Relaxed structures from a DFT study of Br in place of one Pt atom 4.0 Å below the Si-terminated PtSi(011) surface; axes b < a < c

They can include metastable forms, forms that only their symmetry keeps from distorting, and reference structures, such as a clean host or a free molecule. Many lattices were held, and may come from another functional. Learned potentials proposed many of the starting structures, and made any amorphous part.

A slab (1 Br, 31 Pt and 32 Si atoms), relaxed in rev-vdW-DF2 with the first 20 atoms held:
64
Lattice="8.9815 0 0 -1.863 8.7861 0 0 0 24.9" pbc="T T F"
Si 0.197 2.176 5.5
Si 5.962 3.749 5.5
Si 3.756 6.569 5.5
Si 0.54 8.143 5.5
Pt 2.426 1.629 6.359
Pt 6.959 1.682 6.359
Pt 5.985 6.022 6.359
Pt 1.537 6.075 6.359
Pt -0.69 4.241 6.709
Pt 3.758 4.189 6.709
Pt -1.664 8.582 6.709
Pt 2.869 8.634 6.709
Si 4.755 2.121 7.567
Si 1.539 3.695 7.567
Si -0.667 6.514 7.567
Si 5.098 8.088 7.567
Si 1.659 0.991 8.597
Si 7.425 2.565 8.597
Si 5.218 5.384 8.597
Si 2.002 6.958 8.597
Pt 3.858 0.469 9.502
Pt 8.393 0.517 9.506
Pt 2.984 4.911 9.512
Pt 7.417 4.869 9.518
Pt 5.213 3.034 9.81
Pt 0.719 3.068 9.78
Pt -0.222 7.428 9.783
Pt 4.285 7.485 9.818
Si 2.976 2.563 10.606
Si 0.741 5.335 10.611
Si 6.175 0.957 10.702
Si 6.54 6.981 10.651
Si -0.153 1.393 11.744
Si 6.599 4.243 11.731
Si 3.418 5.846 11.734
Si 1.202 8.646 11.733
Pt -0.182 3.709 12.578
Pt 4.416 3.754 12.615
Pt -1.004 8.131 12.626
Pt 3.397 8.155 12.652
Pt 2.122 1.937 12.755
Pt 1.195 6.261 12.765
Pt 5.685 6.368 12.803
Pt 6.695 1.835 12.968
Si 4.364 1.474 13.675
Si 2.092 4.174 13.677
Si -1.066 5.797 13.678
Si 5.818 8.589 13.943
Si 4.671 4.739 14.89
Si 2.422 7.591 14.902
Si 7.85 3.06 14.951
Si 0.895 0.395 15.142
Pt 0.189 6.992 15.443
Pt 1.146 2.738 15.541
Pt 5.602 2.582 15.622
Pt 4.702 7.146 15.551
Pt 3.296 0.911 15.707
Pt 2.45 5.248 15.759
Pt 6.891 5.271 15.773
Si 5.663 0.391 16.57
Si 0.164 4.784 16.645
Si 6.819 7.632 16.627
Si 3.402 3.18 16.767
Br 5.295 0.097 18.774

A slab (1 Br, 31 Pt and 32 Si atoms), relaxed in rev-vdW-DF2 with the first 20 atoms held:
64
Lattice="8.9815 0 0 -1.863 8.7861 0 0 0 24.9" pbc="T T F"
Si 0.197 2.176 5.5
Si 5.962 3.749 5.5
Si 3.756 6.569 5.5
Si 0.54 8.143 5.5
Pt 2.426 1.629 6.359
Pt 6.959 1.682 6.359
Pt 5.985 6.022 6.359
Pt 1.537 6.075 6.359
Pt -0.69 4.241 6.709
Pt 3.758 4.189 6.709
Pt -1.664 8.582 6.709
Pt 2.869 8.634 6.709
Si 4.755 2.121 7.567
Si 1.539 3.695 7.567
Si -0.667 6.514 7.567
Si 5.098 8.088 7.567
Si 1.659 0.991 8.597
Si 7.425 2.565 8.597
Si 5.218 5.384 8.597
Si 2.002 6.958 8.597
Pt 3.853 0.465 9.502
Pt 8.396 0.522 9.529
Pt 2.985 4.906 9.526
Pt 7.42 4.875 9.497
Pt 5.218 3.033 9.814
Pt 0.723 3.078 9.775
Pt -0.239 7.431 9.823
Pt 4.28 7.478 9.784
Si 2.977 2.557 10.6
Si 0.747 5.343 10.631
Si 6.519 6.967 10.647
Si 6.18 0.955 10.702
Si -0.143 1.409 11.747
Si 6.614 4.236 11.724
Si 3.428 5.825 11.738
Si 1.181 8.629 11.725
Pt -0.146 3.712 12.553
Pt 4.416 3.737 12.613
Pt 3.402 8.121 12.583
Pt -1.016 8.167 12.716
Pt 2.159 1.929 12.76
Pt 1.208 6.277 12.81
Pt 5.699 6.328 12.818
Pt 6.682 1.849 12.968
Si 4.391 1.448 13.694
Si 2.113 4.17 13.695
Si -1.027 5.8 13.697
Si 5.718 8.57 13.876
Si 7.932 3.073 14.919
Si 4.736 4.748 14.885
Si 2.491 7.58 14.898
Si 1.032 0.377 15.054
Pt 1.218 2.708 15.543
Pt 5.684 2.595 15.606
Pt 0.265 6.943 15.553
Pt 4.783 7.162 15.601
Pt 3.377 0.901 15.752
Pt 2.526 5.233 15.776
Pt 6.961 5.226 15.788
Si 6.972 7.596 16.501
Si 5.721 0.404 16.565
Si 0.241 4.715 16.701
Si 3.46 3.173 16.787
Br 7.151 8.305 18.624

A slab (1 Br, 31 Pt and 32 Si atoms), relaxed in rev-vdW-DF2 with the first 20 atoms held:
64
Lattice="8.9815 0 0 -1.863 8.7861 0 0 0 24.9" pbc="T T F"
Si 0.197 2.176 5.5
Si 5.962 3.749 5.5
Si 3.756 6.569 5.5
Si 0.54 8.143 5.5
Pt 2.426 1.629 6.359
Pt 6.959 1.682 6.359
Pt 5.985 6.022 6.359
Pt 1.537 6.075 6.359
Pt -0.69 4.241 6.709
Pt 3.758 4.189 6.709
Pt -1.664 8.582 6.709
Pt 2.869 8.634 6.709
Si 4.755 2.121 7.567
Si 1.539 3.695 7.567
Si -0.667 6.514 7.567
Si 5.098 8.088 7.567
Si 1.659 0.991 8.597
Si 7.425 2.565 8.597
Si 5.218 5.384 8.597
Si 2.002 6.958 8.597
Pt 3.863 0.49 9.531
Pt 2.972 4.915 9.494
Pt 7.451 4.86 9.491
Pt 8.435 0.572 9.619
Pt 5.179 3.041 9.815
Pt 0.742 3.121 9.813
Pt -0.156 7.471 9.812
Pt 4.252 7.483 9.86
Si 6.547 7 10.259
Si 2.96 2.576 10.649
Si 6.162 0.959 10.728
Si 0.768 5.37 10.681
Si 6.652 3.985 11.635
Si 3.419 5.902 11.736
Si 1.186 8.693 11.786
Si -0.109 1.411 11.874
Br 6.325 6.295 12.586
Pt -0.124 3.702 12.741
Pt 4.399 3.886 12.696
Pt 3.439 8.21 12.713
Pt 2.207 2.01 12.837
Pt 1.249 6.386 12.808
Pt 6.621 1.929 12.941
Pt -0.97 8.326 13.055
Si 4.391 1.539 13.821
Si 2.148 4.254 13.785
Si 5.628 8.614 13.98
Si -0.687 5.808 14.052
Si 4.774 4.762 14.994
Si 2.599 7.615 15.012
Si 7.994 3.179 15.062
Si 1.201 0.408 15.26
Pt 5.721 2.645 15.743
Pt 1.305 2.749 15.727
Pt 0.345 7.05 15.833
Pt 4.839 7.093 15.791
Pt 3.491 0.931 15.935
Pt 2.532 5.292 15.901
Pt 6.997 5.283 15.932
Pt 7.917 0.912 16.069
Si 5.671 0.381 16.94
Si 3.543 3.243 16.876
Si 7.034 7.533 16.95
Si 0.315 4.76 16.965

A slab (1 Br, 31 Pt and 32 Si atoms), relaxed in rev-vdW-DF2 with the first 20 atoms held:
64
Lattice="8.9815 0 0 -1.863 8.7861 0 0 0 24.9" pbc="T T F"
Si 0.197 2.176 5.5
Si 5.962 3.749 5.5
Si 3.756 6.569 5.5
Si 0.54 8.143 5.5
Pt 2.426 1.629 6.359
Pt 6.959 1.682 6.359
Pt 5.985 6.022 6.359
Pt 1.537 6.075 6.359
Pt -0.69 4.241 6.709
Pt 3.758 4.189 6.709
Pt -1.664 8.582 6.709
Pt 2.869 8.634 6.709
Si 4.755 2.121 7.567
Si 1.539 3.695 7.567
Si -0.667 6.514 7.567
Si 5.098 8.088 7.567
Si 1.659 0.991 8.597
Si 7.425 2.565 8.597
Si 5.218 5.384 8.597
Si 2.002 6.958 8.597
Pt 3.855 0.507 9.528
Pt 2.977 4.895 9.488
Pt 7.412 4.873 9.561
Pt 8.472 0.583 9.706
Pt 5.206 3.005 9.831
Pt 0.727 3.137 9.791
Pt -0.136 7.472 9.792
Pt 4.242 7.493 9.775
Si 6.543 7.022 10.286
Si 2.963 2.585 10.627
Si 0.765 5.376 10.709
Si 6.226 0.969 10.786
Si 6.624 3.975 11.691
Si 3.421 5.852 11.696
Si 1.021 8.647 11.752
Si -0.034 1.42 11.963
Pt 3.28 8.254 12.476
Br 6.132 6.782 12.608
Pt -0.156 3.797 12.692
Pt 4.474 3.864 12.682
Pt 2.253 2.072 12.829
Pt 1.284 6.348 12.895
Pt 6.729 1.855 13.093
Pt -0.856 8.441 13.412
Si 4.438 1.504 13.806
Si 2.181 4.254 13.821
Si -0.787 5.906 13.988
Si 7.772 0.149 14.465
Si 4.88 4.748 14.92
Si 2.664 7.69 14.898
Si 8.134 3.285 15.088
Si 1.363 0.541 15.619
Pt 0.445 7.099 15.733
Pt 4.877 7.124 15.668
Pt 5.881 2.723 15.808
Pt 1.475 2.902 15.851
Pt 7.06 5.344 15.944
Pt 2.681 5.363 15.866
Pt 3.687 1.014 16.002
Pt 8.179 1.241 16.518
Si 5.907 0.387 16.888
Si 3.746 3.357 16.917
Si 0.41 4.919 16.94
Si 6.983 7.582 16.96

A slab (1 Br, 31 Pt and 32 Si atoms), relaxed in rev-vdW-DF2 with the first 20 atoms held:
64
Lattice="8.9815 0 0 -1.863 8.7861 0 0 0 24.9" pbc="T T F"
Si 0.197 2.176 5.5
Si 5.962 3.749 5.5
Si 3.756 6.569 5.5
Si 0.54 8.143 5.5
Pt 2.426 1.629 6.359
Pt 6.959 1.682 6.359
Pt 5.985 6.022 6.359
Pt 1.537 6.075 6.359
Pt -0.69 4.241 6.709
Pt 3.758 4.189 6.709
Pt -1.664 8.582 6.709
Pt 2.869 8.634 6.709
Si 4.755 2.121 7.567
Si 1.539 3.695 7.567
Si -0.667 6.514 7.567
Si 5.098 8.088 7.567
Si 1.659 0.991 8.597
Si 7.425 2.565 8.597
Si 5.218 5.384 8.597
Si 2.002 6.958 8.597
Pt 7.463 4.829 9.394
Pt 2.93 4.928 9.429
Pt 8.371 0.54 9.484
Pt 3.865 0.431 9.558
Pt 5.181 3.051 9.746
Pt -0.294 7.433 9.792
Pt 0.741 3.078 9.856
Pt 4.367 7.415 9.947
Si 6.164 0.956 10.62
Si 0.727 5.369 10.603
Si 2.956 2.526 10.68
Si 6.548 6.825 10.895
Si 6.53 4.419 11.634
Si -0.172 1.553 11.722
Si 3.379 5.924 11.685
Si 1.162 8.651 11.775
Pt 4.206 3.754 12.381
Pt -1.191 8.145 12.586
Pt 6.571 2.042 12.719
Pt -0.24 3.861 12.742
Pt 1.184 6.33 12.742
Pt 3.428 8.172 12.75
Pt 2.09 1.859 12.94
Si 5.633 8.671 13.617
Si 4.442 1.625 13.821
Si 2.131 4.216 13.751
Br 5.455 5.541 13.934
Si -0.97 6.007 13.892
Si 1.256 0.351 14.873
Si 7.998 3.183 15.013
Si 2.762 7.56 15.035
Pt 5.806 2.579 15.715
Pt 1.299 2.691 15.691
Pt 0.368 7.048 15.657
Pt 8.009 0.766 15.772
Pt 2.585 5.279 15.835
Pt 3.512 0.839 15.883
Pt 7.166 5.269 16.184
Pt 4.868 7.071 16.346
Si 4.83 4.646 16.7
Si 0.437 4.744 16.848
Si 5.749 0.421 16.876
Si 7.269 7.695 16.957
Si 3.309 2.921 17.108
